Relaxed crystal structures

SiTe2 (P42/nmc), relaxed in r2SCAN+rVV10:
{"group": "P4_2/nmc", "origin": 1, "cell": {"a": 3.929, "c": 12.236}, "sites": [["Si", "2a", 0, 0, 0], ["Te", "4d", 0, 0.5, 0.132]]}

CoSiTe3 (R-3), relaxed in r2SCAN+rVV10:
{"group": "R-3", "cell": {"a": 6.617, "c": 20.067}, "sites": [["Co", "6c", 0, 0, 0.3343], ["Si", "6c", 0, 0, 0.0567], ["Te", "18f", 0.38, 0.003, 0.0777]]}

SiTe2 (C222), relaxed in r2SCAN+rVV10:
{"group": "C222", "cell": {"a": 5.056, "b": 18.68, "c": 6.558}, "sites": [["Si", "2a", 0, 0, 0], ["Si", "4g", 0, 0.1725, 0], ["Te", "8l", 0.2425, 0.0864, 0.2289], ["Te", "4k", 0.25, 0.25, 0.7502]]}

Si2Te3 (C2/m), relaxed in r2SCAN+rVV10:
{"group": "C2/m", "cell": {"a": 8.115, "b": 12.293, "c": 6.899, "beta": 88.04}, "sites": [["Si", "8j", 0.1365, 0.3466, 0.9438], ["Te", "4i", 0.3102, 0, 0.2904], ["Te", "8j", 0.3124, 0.3289, 0.2374]]}

SiTe2 (C222), relaxed in rev-vdW-DF2:
{"group": "C222", "cell": {"a": 4.932, "b": 18.826, "c": 6.564}, "sites": [["Si", "2a", 0, 0, 0], ["Si", "4g", 0, 0.1719, 0], ["Te", "8l", 0.2508, 0.0861, 0.2327], ["Te", "4k", 0.25, 0.25, 0.7441]]}
